Relaxed structures from a DFT study of interstitial H at the antiphase boundary on (110) in InP (F-43m)

They can include metastable forms and reference structures, such as a clean host or a free molecule. Learned potentials proposed many of the starting structures, and made any amorphous part.

A guest at one site (HIn96P96, charge +1), relaxed in r2SCAN:
193
Lattice="0 11.8138 0 -12.5304 0 0 0 0 33.4291" pbc="T T T"
P -8.355 4.759 0.986
P -4.177 4.759 0.986
P -0.001 4.75 0.973
P -8.355 10.664 0.988
P -4.177 10.664 0.988
P -0.001 10.666 0.991
In -10.439 3.281 1.058
In -6.266 3.287 1.054
In -2.093 3.281 1.058
In -10.443 9.191 1.056
In -6.266 9.191 1.058
In -2.089 9.191 1.056
In -8.349 0.34 3.05
In -4.183 0.34 3.05
In -0.001 6.242 3.022
In -0.001 0.338 3.056
In -8.351 6.24 3.053
In -4.181 6.24 3.053
P -10.442 1.809 3.165
P -6.266 1.814 3.157
P -2.09 1.809 3.165
P -10.442 7.711 3.162
P -6.266 7.714 3.161
P -2.09 7.711 3.162
P -0.001 4.732 5.094
P -8.345 4.772 5.139
P -4.186 4.772 5.139
P -8.337 10.691 5.137
P -4.195 10.691 5.137
P -0.001 10.679 5.138
In -10.422 9.244 5.218
In -6.266 9.2 5.25
In -2.11 9.244 5.218
In -10.413 3.293 5.256
In -6.266 3.29 5.254
In -2.119 3.293 5.256
In -0.001 6.378 6.983
In -8.348 0.177 7.328
In -4.183 0.177 7.328
In -0.001 0.169 7.325
P -10.446 1.713 7.343
P -2.085 1.713 7.343
In -8.334 6.073 7.322
In -4.198 6.073 7.322
P -10.382 7.682 7.34
P -2.15 7.682 7.34
P -6.266 1.722 7.351
P -6.266 7.633 7.351
H -0.002 5.16 8.348
P -6.266 2.688 9.347
P -6.266 8.6 9.347
P -10.382 2.64 9.358
P -2.15 2.64 9.358
In -8.334 4.248 9.376
In -4.198 4.248 9.376
P -10.446 8.608 9.355
P -2.085 8.608 9.355
In -8.349 10.145 9.37
In -4.183 10.145 9.37
In -0.001 10.153 9.374
In -0.001 3.944 9.714
In -6.266 1.121 11.448
In -10.413 7.028 11.442
In -6.266 7.032 11.444
In -2.119 7.028 11.442
In -10.422 1.077 11.48
In -2.11 1.077 11.48
P -8.345 5.55 11.559
P -4.187 5.55 11.559
P -0.001 5.589 11.603
P -8.337 11.444 11.561
P -4.195 11.444 11.561
P -0.001 11.457 11.56
P -10.442 2.61 13.536
P -6.266 2.608 13.537
P -2.09 2.61 13.536
P -10.442 8.513 13.534
P -6.266 8.507 13.542
P -2.09 8.513 13.533
In -8.351 4.081 13.645
In -4.181 4.081 13.645
In -8.349 9.981 13.648
In -4.183 9.981 13.648
In -0.001 9.983 13.642
In -0.001 4.079 13.676
In -10.443 1.13 15.642
In -6.266 1.13 15.64
In -2.089 1.13 15.642
In -10.439 7.04 15.64
In -6.266 7.034 15.644
In -2.093 7.04 15.64
P -8.355 5.562 15.712
P -4.177 5.563 15.712
P -0.001 5.571 15.725
P -8.355 11.471 15.71
P -4.177 11.471 15.71
P -0.001 11.47 15.707
P -10.443 2.611 17.722
P -6.266 2.612 17.721
P -2.089 2.611 17.722
P -10.443 8.521 17.721
P -6.266 8.52 17.721
P -2.09 8.521 17.721
In -8.355 4.084 17.808
In -4.178 4.084 17.807
In -0.001 4.083 17.815
In -8.354 9.993 17.807
In -4.178 9.993 17.807
In -0.001 9.993 17.805
In -10.443 1.129 19.802
In -6.266 1.13 19.801
In -2.089 1.129 19.802
In -10.442 7.037 19.8
In -6.266 7.037 19.801
In -2.09 7.037 19.8
P -8.354 5.565 19.894
P -4.178 5.565 19.893
P -0.001 5.566 19.897
P -8.354 11.471 19.894
P -4.178 11.472 19.894
P -0.001 11.471 19.893
P -10.443 2.605 21.87
P -6.266 2.606 21.87
P -2.089 2.605 21.87
P -10.443 8.512 21.87
P -6.266 8.512 21.87
P -2.089 8.512 21.87
In -8.354 4.069 21.989
In -4.178 4.069 21.989
In -0.001 4.069 21.991
In -8.354 9.976 21.99
In -4.178 9.976 21.99
In -0.001 9.976 21.989
In -10.443 1.278 24.05
In -6.266 1.279 24.05
In -2.089 1.278 24.05
In -10.443 7.186 24.049
In -2.089 7.186 24.049
P -8.354 5.65 24.069
P -4.177 5.65 24.069
P -0.001 5.651 24.069
In -6.266 7.185 24.05
P -8.354 11.557 24.069
P -4.178 11.557 24.069
P -0.001 11.557 24.068
In -10.443 3.136 26.078
In -6.266 3.136 26.077
In -2.089 3.136 26.078
P -8.354 4.671 26.059
P -4.177 4.671 26.059
P -0.001 4.671 26.058
In -10.443 9.043 26.077
In -6.266 9.043 26.078
In -2.089 9.043 26.077
P -8.354 10.578 26.059
P -4.178 10.578 26.059
P -0.001 10.578 26.059
In -8.354 0.346 28.138
In -4.178 0.346 28.138
In -0.001 0.346 28.138
In -8.354 6.252 28.138
In -4.177 6.252 28.138
In -0.001 6.253 28.136
P -10.442 1.809 28.257
P -6.266 1.809 28.257
P -2.089 1.809 28.257
P -10.443 7.716 28.257
P -6.266 7.716 28.257
P -2.089 7.716 28.257
P -8.354 4.757 30.234
P -4.177 4.757 30.234
P -0.001 4.755 30.23
P -8.354 10.663 30.233
P -4.178 10.663 30.233
P -0.001 10.664 30.234
In -10.442 3.284 30.327
In -6.266 3.284 30.326
In -2.09 3.284 30.327
In -10.443 9.193 30.325
In -6.266 9.191 30.326
In -2.089 9.193 30.325
In -8.354 0.328 32.321
In -4.178 0.328 32.32
In -0.001 0.328 32.322
In -8.354 6.237 32.32
In -4.177 6.237 32.32
In -0.001 6.238 32.312
P -10.442 1.801 32.407
P -6.266 1.802 32.406
P -2.089 1.801 32.407
P -10.443 7.71 32.405
P -6.266 7.71 32.407
P -2.089 7.71 32.405

A guest at one site (HIn96P96, charge +1), relaxed in r2SCAN:
193
Lattice="0 11.8138 0 -12.5304 0 0 0 0 33.4291" pbc="T T T"
P -8.363 4.743 0.985
P -4.188 4.744 0.987
P -0.009 4.746 0.985
P -8.363 10.653 0.991
P -4.189 10.652 0.988
P -0.011 10.651 0.986
In -10.453 3.271 1.053
In -6.275 3.27 1.058
In -2.098 3.273 1.056
In -10.452 9.18 1.057
In -6.276 9.177 1.059
In -2.101 9.179 1.056
In -8.367 6.231 3.046
In -0.015 6.235 3.046
In -8.362 0.323 3.058
In -4.184 0.327 3.05
In -0.015 0.322 3.051
In -4.19 6.226 3.054
P -10.454 1.791 3.155
P -6.275 1.795 3.162
P -2.098 1.798 3.158
P -10.453 7.7 3.159
P -6.277 7.7 3.164
P -2.105 7.7 3.156
P -8.372 4.737 5.122
P -4.189 4.762 5.143
P -0.028 4.765 5.131
P -0.017 10.648 5.124
P -8.362 10.669 5.144
P -4.177 10.678 5.136
In -10.484 3.301 5.221
In -6.266 3.289 5.245
In -2.109 3.286 5.246
In -10.449 9.203 5.236
In -6.261 9.22 5.23
In -2.108 9.189 5.241
In -8.354 6.176 7.196
In -0.042 0.133 7.3
In -8.346 0.16 7.331
In -4.187 0.17 7.321
P -10.466 1.672 7.287
P -6.273 1.719 7.345
P -2.101 1.711 7.339
In -4.179 6.082 7.319
In -0.018 6.094 7.296
P -10.464 7.632 7.345
P -2.1 7.629 7.347
P -6.241 7.659 7.334
P -10.742 2.474 9.315
P -2.111 2.661 9.343
In -0.109 4.277 9.35
P -10.444 8.597 9.342
P -6.264 8.601 9.344
P -2.095 8.59 9.346
P -6.212 2.641 9.363
In -4.147 4.234 9.364
In -7.861 4.571 9.365
In -8.354 10.13 9.366
In -4.176 10.141 9.362
In -0.012 10.128 9.366
H -9.6 3.313 9.48
In -10.445 7.028 11.426
In -2.081 7.022 11.443
In -10.469 1.015 11.536
In -6.265 1.091 11.486
In -2.104 1.105 11.455
In -6.218 7.075 11.48
P -12.522 5.544 11.551
P -4.169 5.549 11.551
P -8.323 5.595 11.605
P -8.349 11.434 11.558
P -4.18 11.442 11.556
P -0.038 11.416 11.567
P -10.441 2.606 13.535
P -6.249 2.6 13.548
P -2.087 2.601 13.536
P -10.442 8.499 13.532
P -2.094 8.494 13.544
In -4.166 4.085 13.639
In -0.005 4.077 13.637
P -6.252 8.53 13.57
In -8.335 4.057 13.651
In -8.358 9.975 13.653
In -4.16 9.994 13.653
In -0.009 9.959 13.657
In -10.441 1.125 15.647
In -2.082 1.129 15.644
In -10.443 7.027 15.638
In -2.091 7.025 15.647
In -6.26 1.121 15.652
P -8.354 5.552 15.709
P -4.177 5.552 15.715
P 0 5.553 15.708
In -6.263 7.025 15.652
P -12.528 11.463 15.709
P -8.353 11.466 15.712
P -4.168 11.47 15.72
P -10.442 2.606 17.724
P -6.266 2.604 17.728
P -2.086 2.606 17.726
P -10.442 8.509 17.718
P -6.265 8.512 17.726
P -2.086 8.51 17.723
In -8.353 4.077 17.81
In -4.177 4.074 17.811
In 0 4.079 17.808
In -12.529 9.985 17.807
In -8.355 9.984 17.808
In -4.175 9.982 17.81
In -10.443 1.12 19.803
In -6.267 1.119 19.806
In -2.089 1.12 19.804
In -10.443 7.029 19.801
In -6.266 7.028 19.806
In -2.089 7.028 19.804
P -8.355 5.557 19.895
P -4.178 5.556 19.896
P 0 5.557 19.895
P -8.355 11.462 19.895
P -4.177 11.462 19.897
P -0.001 11.462 19.895
P -10.444 2.596 21.871
P -6.268 2.596 21.873
P -2.09 2.596 21.871
P -10.444 8.503 21.871
P -6.267 8.503 21.874
P -2.091 8.503 21.872
In -8.356 4.06 21.991
In -4.179 4.06 21.992
In -0.002 4.06 21.991
In -8.356 9.966 21.992
In -4.179 9.967 21.993
In -0.002 9.966 21.991
In -10.446 1.269 24.051
In -6.269 1.269 24.053
In -2.092 1.269 24.052
P -8.357 5.641 24.07
P -4.181 5.64 24.07
P -0.004 5.641 24.069
In -10.446 7.176 24.051
In -6.269 7.176 24.053
In -2.092 7.176 24.052
P -8.357 11.548 24.07
P -4.181 11.548 24.07
P -0.004 11.548 24.069
In -10.447 3.126 26.079
In -6.27 3.126 26.08
In -2.093 3.126 26.079
P -8.359 4.661 26.059
P -4.182 4.661 26.06
P -0.005 4.661 26.059
In -10.447 9.033 26.079
In -6.27 9.033 26.08
In -2.093 9.033 26.079
P -8.358 10.568 26.06
P -4.182 10.568 26.06
P -0.005 10.568 26.059
In -8.36 0.335 28.14
In -4.183 0.335 28.14
In -0.007 0.335 28.139
In -8.36 6.242 28.14
In -4.183 6.241 28.14
In -0.006 6.242 28.139
P -10.448 1.798 28.257
P -6.272 1.798 28.258
P -2.095 1.798 28.258
P -10.448 7.705 28.257
P -6.272 7.705 28.259
P -2.095 7.705 28.257
P -8.361 4.745 30.234
P -4.185 4.745 30.234
P -0.008 4.745 30.233
P -8.361 10.652 30.235
P -4.185 10.652 30.234
P -0.008 10.652 30.233
In -10.45 3.273 30.327
In -6.273 3.273 30.328
In -2.096 3.273 30.328
In -10.45 9.181 30.327
In -6.273 9.18 30.328
In -2.096 9.18 30.327
In -8.362 0.316 32.324
In -4.186 0.317 32.322
In -0.01 0.317 32.321
In -8.363 6.225 32.321
In -4.186 6.224 32.322
In -0.009 6.226 32.32
P -10.451 1.789 32.404
P -6.275 1.789 32.406
P -2.098 1.79 32.406
P -10.451 7.698 32.406
P -6.274 7.697 32.407
P -2.098 7.697 32.405

A guest at one site (HIn96P96, charge +1), relaxed in r2SCAN:
193
Lattice="0 11.8138 0 -12.5304 0 0 0 0 33.4291" pbc="T T T"
P -8.354 4.756 0.991
P -4.178 4.755 0.993
P 0.001 4.755 0.993
P -8.354 10.661 1.002
P -4.177 10.66 0.992
P -0.001 10.66 0.992
In -10.441 3.282 1.062
In -6.266 3.282 1.062
In -2.088 3.283 1.064
In -10.442 9.188 1.067
In -6.265 9.188 1.067
In -2.088 9.186 1.064
In -8.354 0.331 3.072
In -4.178 0.336 3.056
In 0 0.336 3.056
In -8.354 6.24 3.06
In -4.178 6.24 3.062
In 0 6.24 3.062
P -10.441 1.804 3.159
P -6.267 1.804 3.159
P -2.089 1.805 3.162
P -10.442 7.712 3.168
P -6.266 7.712 3.168
P -2.089 7.711 3.165
P -8.354 4.765 5.137
P -4.177 4.766 5.141
P 0 4.766 5.141
P -12.528 10.681 5.137
P -4.18 10.681 5.137
In -10.442 3.301 5.241
In -6.266 3.301 5.241
In -2.089 3.301 5.247
In -10.444 9.214 5.248
In -6.265 9.214 5.249
In -2.089 9.224 5.238
P -8.354 10.681 5.164
In -8.355 0.201 7.339
In -4.175 0.191 7.31
In -0.003 0.191 7.31
P -10.448 1.729 7.339
P -6.261 1.729 7.339
P -2.089 1.726 7.343
In -8.355 6.101 7.301
In -4.161 6.112 7.3
In -0.018 6.112 7.3
P -10.446 7.63 7.338
P -6.263 7.63 7.338
P -2.089 7.659 7.331
P -2.089 2.695 9.338
P -10.467 2.758 9.299
P -6.242 2.759 9.298
In -8.355 4.259 9.336
In -4.141 4.273 9.335
In -0.037 4.273 9.335
P -10.464 8.586 9.341
P -6.245 8.586 9.341
P -2.089 8.611 9.335
In -8.354 10.063 9.31
In -4.172 10.154 9.344
In -0.006 10.154 9.344
P -8.355 11.69 11.32
In -2.09 1.119 11.423
In -10.539 1.233 11.379
In -6.17 1.234 11.378
In -10.443 6.987 11.403
In -6.267 6.987 11.403
In -2.09 7.036 11.42
P -8.355 5.539 11.546
P -4.167 5.552 11.547
P -0.013 5.552 11.547
P -12.529 11.466 11.538
P -4.181 11.466 11.538
H -8.354 11.329 12.711
P -10.447 2.612 13.535
P -6.262 2.612 13.535
P -2.09 2.6 13.526
P -10.503 8.466 13.526
P -6.207 8.466 13.526
P -2.09 8.523 13.521
In -8.355 4.081 13.631
In -4.168 4.085 13.628
In -0.011 4.085 13.628
In -4.16 10.023 13.634
In -0.02 10.023 13.634
In -8.355 9.642 14.018
In -10.469 1.126 15.627
In -6.241 1.126 15.627
In -2.09 1.142 15.635
In -2.09 7.055 15.632
P -4.153 5.545 15.714
P -0.026 5.545 15.714
P -8.355 5.56 15.706
In -10.473 6.996 15.664
In -6.237 6.996 15.664
P -8.355 11.472 15.745
P -4.168 11.465 15.721
P -0.011 11.465 15.721
P -10.44 2.601 17.714
P -6.269 2.601 17.714
P -2.089 2.599 17.729
P -10.444 8.511 17.723
P -6.265 8.511 17.723
P -2.089 8.513 17.726
In -8.355 4.079 17.805
In -4.175 4.072 17.815
In -0.004 4.072 17.815
In -4.176 9.985 17.818
In -0.003 9.985 17.818
In -8.355 9.981 17.861
In -10.448 1.129 19.806
In -6.261 1.129 19.806
In -2.089 1.12 19.811
In -10.443 7.027 19.81
In -6.266 7.027 19.81
In -2.089 7.026 19.806
P -8.354 5.555 19.893
P -4.178 5.554 19.897
P 0 5.554 19.897
P -8.354 11.475 19.92
P -4.179 11.464 19.901
P 0.001 11.464 19.901
P -10.443 2.601 21.874
P -6.266 2.601 21.874
P -2.089 2.599 21.876
P -10.443 8.505 21.875
P -6.266 8.505 21.875
P -2.089 8.504 21.872
In -8.354 4.064 21.997
In -4.177 4.063 22
In -0.002 4.063 22
In -8.354 9.967 22.011
In -4.177 9.968 22
In -0.001 9.968 22
In -10.443 1.275 24.058
In -6.264 1.275 24.058
In -2.089 1.275 24.06
P -8.354 5.646 24.073
P -4.177 5.646 24.074
P -0.001 5.646 24.074
In -10.442 7.181 24.06
In -6.265 7.181 24.06
In -2.089 7.183 24.059
P -8.354 11.554 24.079
P -4.177 11.552 24.074
P -0.001 11.552 24.074
In -10.443 3.133 26.086
In -6.265 3.133 26.086
In -2.089 3.133 26.088
P -8.354 4.667 26.063
P -4.177 4.667 26.064
P -0.001 4.667 26.064
In -10.443 9.039 26.088
In -6.265 9.039 26.088
In -2.089 9.04 26.087
P -8.354 10.574 26.068
P -4.177 10.574 26.064
P 0 10.574 26.064
In -4.177 0.341 28.148
In 0 0.341 28.148
In -8.354 6.248 28.148
In -4.177 6.248 28.149
In 0 6.248 28.149
In -8.354 0.341 28.152
P -10.442 1.805 28.262
P -6.265 1.805 28.262
P -2.088 1.805 28.263
P -10.442 7.712 28.264
P -6.265 7.712 28.264
P -2.088 7.712 28.263
P -8.354 4.752 30.239
P -4.177 4.752 30.24
P 0 4.752 30.24
P -8.354 10.66 30.244
P -4.177 10.659 30.239
P 0 10.659 30.239
In -10.442 3.28 30.335
In -6.265 3.28 30.335
In -2.088 3.281 30.336
In -10.442 9.188 30.336
In -6.265 9.188 30.336
In -2.088 9.188 30.335
In -8.354 0.325 32.337
In -4.176 0.326 32.33
In 0 0.326 32.33
In -8.354 6.234 32.328
In -4.177 6.233 32.33
In 0 6.233 32.33
P -10.442 1.798 32.41
P -6.265 1.798 32.41
P -2.088 1.799 32.411
P -10.442 7.706 32.412
P -6.265 7.706 32.412
P -2.088 7.705 32.41

A guest at one site (HIn96P96, charge +1), relaxed in r2SCAN:
193
Lattice="0 11.8138 0 -12.5304 0 0 0 0 33.4291" pbc="T T T"
In -10.442 3.628 0.558
P -8.294 4.832 0.979
P -4.177 4.782 0.996
P -0.06 4.832 0.979
P -8.352 10.684 0.992
P -4.177 10.687 1
P -0.002 10.684 0.991
In -6.243 3.277 1.062
In -2.111 3.277 1.061
In -10.442 9.21 1.07
In -6.259 9.204 1.081
In -2.094 9.203 1.081
H -10.442 2.624 2.485
In -8.268 0.284 3.101
In -4.177 0.342 3.085
In -0.085 0.284 3.101
In -4.177 6.249 3.086
In -12.516 6.274 3.105
In -8.368 6.273 3.105
P -6.256 1.837 3.18
P -2.098 1.837 3.18
P -6.265 7.727 3.178
P -2.088 7.727 3.178
P -10.442 7.751 3.177
P -10.442 1.622 3.502
P -8.352 4.781 5.163
P -4.177 4.784 5.162
P -0.001 4.781 5.163
P -8.34 10.666 5.189
P -4.177 10.687 5.161
P -0.014 10.666 5.19
In -6.261 3.316 5.296
In -2.092 3.315 5.296
In -10.442 9.216 5.299
In -6.252 9.202 5.296
In -2.102 9.202 5.296
In -10.442 3.351 5.443
In -8.342 0.192 7.371
In -4.177 0.191 7.353
In -0.012 0.192 7.371
P -10.442 1.724 7.436
P -6.263 1.735 7.368
P -2.091 1.735 7.368
In -8.35 6.1 7.361
In -4.177 6.09 7.36
In -0.004 6.1 7.361
P -10.442 7.634 7.37
P -6.26 7.632 7.374
P -2.094 7.631 7.374
P -10.442 2.713 9.412
P -6.266 2.709 9.361
P -2.088 2.709 9.361
In -8.352 4.246 9.397
In -4.177 4.241 9.392
In -0.001 4.246 9.397
P -10.442 8.615 9.359
P -6.263 8.615 9.361
P -2.091 8.616 9.361
In -8.353 10.147 9.395
In -0.001 10.147 9.395
In -4.177 10.153 9.386
In -10.442 1.126 11.48
In -6.266 1.132 11.452
In -2.088 1.132 11.452
In -10.442 7.042 11.453
In -6.262 7.043 11.454
In -2.091 7.043 11.454
P -8.352 5.582 11.563
P -4.177 5.576 11.56
P -0.002 5.582 11.563
P -8.352 11.479 11.565
P -4.177 11.483 11.558
P -0.001 11.48 11.565
P -10.442 2.636 13.55
P -6.265 2.633 13.534
P -2.088 2.633 13.534
P -10.442 8.541 13.537
P -6.263 8.541 13.538
P -2.091 8.541 13.538
In -8.352 4.106 13.639
In -4.177 4.104 13.637
In -0.002 4.106 13.639
In -8.352 10.009 13.642
In -4.177 10.014 13.638
In -0.002 10.009 13.642
In -10.442 1.156 15.64
In -6.266 1.157 15.631
In -2.088 1.157 15.631
In -10.442 7.063 15.632
In -6.264 7.063 15.633
In -2.09 7.063 15.633
P -8.353 5.592 15.707
P -4.177 5.589 15.707
P -0.001 5.592 15.707
P -8.354 11.497 15.709
P -4.177 11.499 15.706
P 0 11.498 15.709
P -10.442 2.641 17.72
P -6.266 2.639 17.716
P -2.088 2.639 17.716
P -10.442 8.546 17.716
P -6.265 8.546 17.716
P -2.089 8.546 17.716
In -8.353 4.112 17.795
In -4.177 4.111 17.795
In -0.001 4.112 17.795
In -8.353 10.017 17.796
In -4.177 10.019 17.794
In -0.001 10.017 17.796
In -10.442 1.155 19.788
In -6.266 1.156 19.788
In -2.088 1.156 19.788
In -10.442 7.063 19.788
In -6.265 7.063 19.788
In -2.089 7.063 19.788
P -8.353 5.593 19.887
P -4.177 5.591 19.887
P -0.001 5.593 19.887
P -8.354 11.498 19.887
P -4.177 11.499 19.886
P 0 11.498 19.887
P -10.442 2.632 21.858
P -6.266 2.631 21.861
P -2.088 2.631 21.861
P -10.442 8.539 21.861
P -6.264 8.539 21.861
P -2.09 8.539 21.861
In -8.353 4.095 21.973
In -4.177 4.094 21.974
In -0.001 4.095 21.973
In -8.353 10.001 21.974
In -4.177 10.003 21.974
In -0.001 10.001 21.974
In -10.442 1.297 24.025
In -6.265 1.302 24.034
In -2.089 1.302 24.034
In -10.442 7.21 24.033
In -6.263 7.209 24.033
In -2.091 7.209 24.033
P -8.353 5.678 24.057
P -4.177 5.674 24.06
P -0.001 5.678 24.057
P -8.353 11.58 24.061
P -4.177 11.582 24.06
P -0.001 11.58 24.061
In -10.442 3.165 26.038
P -8.354 4.698 26.047
P 0 4.698 26.047
P -8.353 10.599 26.049
P -0.001 10.599 26.049
In -6.266 3.162 26.059
In -2.088 3.162 26.059
P -4.177 4.696 26.05
In -10.442 9.064 26.063
In -6.262 9.066 26.06
In -2.092 9.066 26.06
P -4.177 10.606 26.051
In -8.345 0.366 28.121
In -4.177 0.379 28.119
In -0.008 0.366 28.121
In -8.353 6.282 28.119
In -4.177 6.279 28.123
In -0.001 6.282 28.118
P -10.442 1.822 28.211
P -6.267 1.84 28.246
P -2.087 1.84 28.245
P -6.264 7.743 28.247
P -2.089 7.743 28.247
P -10.442 7.744 28.251
In -10.442 3.313 30.244
P -8.352 4.788 30.225
P -4.177 4.787 30.226
P -0.002 4.788 30.225
P -8.353 10.69 30.227
P -4.177 10.702 30.22
P -0.001 10.69 30.227
In -6.262 3.313 30.311
In -2.092 3.313 30.31
In -10.442 9.218 30.319
In -6.257 9.224 30.307
In -2.097 9.224 30.307
In -8.311 0.337 32.321
In -4.177 0.336 32.325
In -0.042 0.338 32.321
P -10.442 1.781 32.323
In -4.177 6.25 32.321
In -8.323 6.309 32.283
In -0.03 6.309 32.284
P -6.253 1.831 32.395
P -2.101 1.831 32.395
P -10.442 7.74 32.405
P -6.241 7.759 32.399
P -2.112 7.758 32.399

A guest at one site (HIn96P96, charge +1), relaxed in r2SCAN:
193
Lattice="0 11.8138 0 -12.5304 0 0 0 0 33.4291" pbc="T T T"
P -12.522 4.776 1.011
P -8.348 4.772 1.01
P -4.174 4.776 1.011
P -12.509 10.653 1.04
P -8.348 10.68 1.008
P -4.186 10.653 1.039
In -10.433 3.296 1.103
In -6.262 3.296 1.103
In -10.42 9.183 1.107
In -6.276 9.183 1.107
In -2.083 9.199 1.106
In -2.083 3.335 1.224
In -12.514 0.342 3.111
In -8.348 0.343 3.095
In -4.182 0.342 3.111
In -8.348 6.238 3.104
In -12.521 6.256 3.103
In -4.175 6.256 3.103
P -10.434 1.821 3.189
P -6.262 1.821 3.189
P -2.083 1.803 3.249
P -10.428 7.718 3.198
P -6.267 7.718 3.198
P -2.083 7.723 3.192
P -12.524 4.779 5.169
P -8.348 4.773 5.174
P -4.171 4.779 5.169
P -12.522 10.681 5.175
P -8.348 10.688 5.166
P -4.173 10.681 5.175
In -10.437 3.313 5.294
In -6.258 3.313 5.294
In -2.082 3.32 5.329
In -10.433 9.22 5.294
In -6.263 9.22 5.294
In -2.083 9.22 5.293
In -12.523 0.197 7.358
In -8.348 0.198 7.351
In -4.172 0.197 7.358
P -10.437 1.733 7.368
P -6.259 1.733 7.368
P -2.082 1.733 7.385
In -12.523 6.106 7.353
In -8.348 6.104 7.355
In -4.173 6.106 7.353
P -10.435 7.641 7.369
P -6.261 7.641 7.369
P -2.083 7.64 7.368
P -10.436 2.716 9.356
P -6.259 2.716 9.356
P -2.083 2.717 9.37
In -8.348 4.249 9.382
In -12.524 4.251 9.383
In -4.171 4.251 9.383
P -10.435 8.623 9.358
P -6.26 8.623 9.357
P -2.082 8.622 9.356
In -12.524 10.155 9.385
In -8.348 10.158 9.381
In -4.171 10.155 9.385
In -10.436 1.139 11.442
In -6.259 1.139 11.442
In -2.082 1.137 11.449
In -10.435 7.046 11.443
In -6.26 7.046 11.443
In -2.082 7.046 11.443
P -12.524 5.584 11.555
P -8.348 5.582 11.555
P -4.172 5.584 11.555
P -12.524 11.488 11.556
P -8.348 11.49 11.554
P -4.171 11.488 11.556
P -10.436 2.639 13.529
P -6.259 2.639 13.529
P -2.082 2.64 13.533
P -10.435 8.546 13.53
P -6.26 8.546 13.53
P -2.083 8.546 13.53
In -12.524 4.11 13.629
In -8.348 4.11 13.629
In -4.171 4.11 13.629
In -12.524 10.016 13.63
In -8.348 10.018 13.628
In -4.171 10.016 13.63
In -10.436 1.162 15.622
In -6.259 1.162 15.622
In -2.083 1.162 15.623
In -10.436 7.069 15.622
In -6.26 7.069 15.622
In -2.083 7.069 15.622
P -12.524 5.597 15.701
P -8.348 5.596 15.701
P -4.171 5.597 15.701
P -12.524 11.503 15.702
P -8.348 11.504 15.7
P -4.171 11.503 15.702
P -10.436 2.645 17.71
P -6.259 2.645 17.71
P -2.083 2.646 17.709
P -10.436 8.552 17.71
P -6.26 8.552 17.71
P -2.083 8.552 17.711
In -12.524 4.118 17.785
In -8.348 4.117 17.786
In -4.171 4.118 17.785
In -12.524 10.024 17.786
In -8.348 10.024 17.784
In -4.171 10.024 17.786
In -10.436 1.161 19.778
In -6.26 1.161 19.778
In -2.083 1.159 19.774
In -10.435 7.069 19.779
In -6.26 7.069 19.779
In -2.083 7.07 19.779
P -12.525 5.599 19.881
P -8.348 5.598 19.882
P -4.171 5.599 19.881
P -12.524 11.504 19.882
P -8.348 11.505 19.88
P -4.172 11.504 19.882
P -2.083 2.64 21.847
P -10.437 2.638 21.854
P -6.259 2.638 21.854
P -10.435 8.544 21.858
P -6.261 8.544 21.858
P -2.083 8.544 21.858
In -12.523 4.102 21.963
In -8.348 4.102 21.966
In -4.173 4.102 21.963
In -12.523 10.006 21.965
In -8.348 10.01 21.965
In -4.172 10.005 21.965
In -10.438 1.312 24.024
In -6.258 1.312 24.024
In -2.083 1.29 23.998
In -10.437 7.213 24.027
In -6.26 7.213 24.027
In -2.083 7.215 24.027
P -12.525 5.679 24.056
P -8.348 5.679 24.058
P -4.171 5.679 24.056
P -12.521 11.584 24.06
P -8.348 11.596 24.051
P -4.175 11.584 24.059
In -2.083 3.162 26.011
P -8.348 4.702 26.049
In -10.427 9.078 26.048
In -6.269 9.078 26.048
P -8.348 10.618 26.039
In -10.435 3.166 26.053
In -6.261 3.166 26.053
P -12.524 4.706 26.05
P -4.171 4.706 26.05
In -2.083 9.069 26.06
P -12.525 10.605 26.05
P -4.172 10.605 26.05
In -12.479 0.354 28.134
In -8.348 0.355 28.134
In -4.217 0.354 28.134
In -12.488 6.337 28.088
In -8.348 6.269 28.131
In -4.208 6.337 28.088
P -10.423 1.842 28.241
P -6.273 1.842 28.241
P -2.083 1.782 28.195
P -10.406 7.777 28.245
P -6.29 7.777 28.245
P -2.083 7.749 28.251
In -2.083 3.659 29.813
P -12.456 4.847 30.216
P -8.348 4.784 30.239
P -4.24 4.847 30.216
P -12.52 10.682 30.236
P -8.348 10.695 30.246
P -4.176 10.682 30.235
In -10.415 3.28 30.325
In -6.281 3.28 30.325
In -10.426 9.207 30.346
In -6.27 9.207 30.346
In -2.083 9.213 30.331
H -2.081 2.518 31.625
In -8.348 0.343 32.349
In -12.438 0.27 32.366
In -4.257 0.271 32.366
P -10.431 1.833 32.423
P -6.265 1.833 32.423
In -8.348 6.244 32.35
In -4.16 6.274 32.367
In -0.006 6.274 32.367
P -10.433 7.725 32.423
P -6.263 7.725 32.423
P -2.083 7.748 32.419
P -2.082 1.611 32.723
